Relaxed surfaces of ReCuAgCl6 (P21)

Miller indices refer to the conventional cell with roughly a = 6.3 Å, b = 6.0 Å, c = 11.0 Å, beta = 90.2°. A slab's termination, or an adsorbate's site, needn't be the most stable one. Unless it was free, the lattice is the bulk crystal's, which may come from another functional.

A (001) slab with CO added as an adsorbate (4 Ag, 1 C, 24 Cl, 4 Cu, 1 O and 4 Re atoms), relaxed in r2SCAN+rVV10 with the first 18 atoms held:
38
Lattice="8.6008 0 0 -0.238 8.5975 0 0 0 23.5571" pbc="T T F"
Cl 3.361 2.778 5.999
Cl 7.229 3.729 6.026
Cl 7.543 7.077 5.999
Cl 2.809 8.028 6.026
Cu 5.457 2.613 6.683
Cu 1.037 6.912 6.683
Cl 0.831 1.393 7.505
Cl 5.012 5.692 7.505
Re 3.149 1.117 7.69
Re 7.331 5.416 7.69
Cl 5.524 0.695 7.828
Cl 1.105 4.994 7.828
Cl 3.347 2.759 9.382
Cl 7.004 3.828 9.437
Cl 7.528 7.058 9.382
Cl 2.584 8.127 9.437
Ag 7.726 1.247 9.454
Ag 3.307 5.545 9.454
Cl 5.962 0.643 11.614
Ag 3.37 1.311 11.631
Cl 1.529 4.992 11.628
Ag 7.508 5.614 11.625
Cl 0.575 1.284 11.698
Cl 4.749 5.576 11.663
Cl 7.028 3.381 13.236
Re 3.119 5.354 13.349
Cl 2.711 7.719 13.268
Re 7.511 1.006 13.369
Cl 3.483 3.061 13.573
Cl 7.662 7.319 13.563
Cu 0.341 3.415 14.384
Cl 5.836 0.884 15.033
Cl 1.44 5.2 15.032
Cl 4.758 5.777 15.002
Cl 0.562 1.313 15.071
Cu 3.907 7.932 15.298
C 2.905 8.273 16.761
O 2.279 8.468 17.685

A (001) slab (4 Ag, 24 Cl, 4 Cu and 4 Re atoms), relaxed in r2SCAN+rVV10 with the first 18 atoms held:
36
Lattice="8.6008 0 0 -0.238 8.5975 0 0 0 23.5571" pbc="T T F"
Cl 3.361 2.778 5.999
Cl 7.229 3.729 6.026
Cl 7.543 7.077 5.999
Cl 2.809 8.028 6.026
Cu 5.457 2.613 6.683
Cu 1.037 6.912 6.683
Cl 0.831 1.393 7.505
Cl 5.012 5.692 7.505
Re 3.149 1.117 7.69
Re 7.331 5.416 7.69
Cl 5.524 0.695 7.828
Cl 1.105 4.994 7.828
Cl 3.347 2.759 9.382
Cl 7.004 3.828 9.437
Cl 7.528 7.058 9.382
Cl 2.584 8.127 9.437
Ag 7.726 1.247 9.454
Ag 3.307 5.545 9.454
Cl 5.971 0.667 11.634
Ag 3.368 1.308 11.615
Cl 1.55 4.967 11.636
Ag 7.551 5.603 11.614
Cl 0.584 1.27 11.688
Cl 4.764 5.568 11.687
Cl 7.071 3.395 13.25
Cl 2.649 7.695 13.245
Re 7.551 1.03 13.381
Re 3.131 5.331 13.382
Cl 3.464 3.02 13.565
Cl 7.647 7.318 13.564
Cu 0.392 3.382 14.395
Cu 4.57 7.676 14.385
Cl 5.87 0.883 15.049
Cl 0.606 1.288 15.072
Cl 1.453 5.188 15.052
Cl 4.792 5.585 15.068

A (001) slab (4 Ag, 24 Cl, 4 Cu and 4 Re atoms), relaxed in HSE06+D4 with the first 18 atoms held:
36
Lattice="8.6008 0 0 -0.238 8.5975 0 0 0 23.5571" pbc="T T F"
Cl 3.361 2.778 5.999
Cl 7.229 3.729 6.026
Cl 7.543 7.077 5.999
Cl 2.809 8.028 6.026
Cu 5.457 2.613 6.683
Cu 1.037 6.912 6.683
Cl 0.831 1.393 7.505
Cl 5.012 5.692 7.505
Re 3.149 1.117 7.69
Re 7.331 5.416 7.69
Cl 5.524 0.695 7.828
Cl 1.105 4.994 7.828
Cl 3.347 2.759 9.382
Cl 7.004 3.828 9.437
Cl 7.528 7.058 9.382
Cl 2.584 8.127 9.437
Ag 7.726 1.247 9.454
Ag 3.307 5.545 9.454
Ag 3.347 1.337 11.632
Ag 7.528 5.636 11.632
Cl 5.942 0.61 11.693
Cl 0.542 1.182 11.711
Cl 1.523 4.908 11.693
Cl 4.724 5.48 11.711
Cl 7.072 3.339 13.263
Cl 2.653 7.638 13.263
Re 7.53 0.992 13.412
Re 3.111 5.291 13.412
Cl 3.44 2.997 13.632
Cl 7.621 7.295 13.632
Cu 0.36 3.42 14.509
Cu 4.541 7.719 14.509
Cl 5.893 0.926 15.114
Cl 0.591 1.266 15.073
Cl 1.473 5.225 15.114
Cl 4.773 5.564 15.073

A (001) slab with CO added as an adsorbate (4 Ag, 1 C, 24 Cl, 4 Cu, 1 O and 4 Re atoms), relaxed in HSE06+D4 with the first 18 atoms held:
38
Lattice="8.6008 0 0 -0.238 8.5975 0 0 0 23.5571" pbc="T T F"
Cl 3.361 2.778 5.999
Cl 7.229 3.729 6.026
Cl 7.543 7.077 5.999
Cl 2.809 8.028 6.026
Cu 5.457 2.613 6.683
Cu 1.037 6.912 6.683
Cl 0.831 1.393 7.505
Cl 5.012 5.692 7.505
Re 3.149 1.117 7.69
Re 7.331 5.416 7.69
Cl 5.524 0.695 7.828
Cl 1.105 4.994 7.828
Cl 3.347 2.759 9.382
Cl 7.004 3.828 9.437
Cl 7.528 7.058 9.382
Cl 2.584 8.127 9.437
Ag 7.726 1.247 9.454
Ag 3.307 5.545 9.454
Ag 3.374 1.374 11.65
Ag 7.532 5.644 11.634
Cl 5.946 0.589 11.655
Cl 0.546 1.197 11.713
Cl 1.536 4.944 11.68
Cl 4.738 5.506 11.68
Cl 7.049 3.323 13.238
Cl 2.723 7.684 13.249
Re 7.495 0.967 13.385
Re 3.129 5.341 13.378
Cl 3.474 3.055 13.644
Cl 7.637 7.293 13.626
Cu 0.351 3.476 14.465
Cl 4.774 5.755 15.006
Cl 5.85 0.899 15.07
Cl 0.537 1.306 15.065
Cl 1.483 5.256 15.089
Cu 3.918 7.944 15.294
C 2.857 8.225 16.776
O 2.214 8.372 17.685
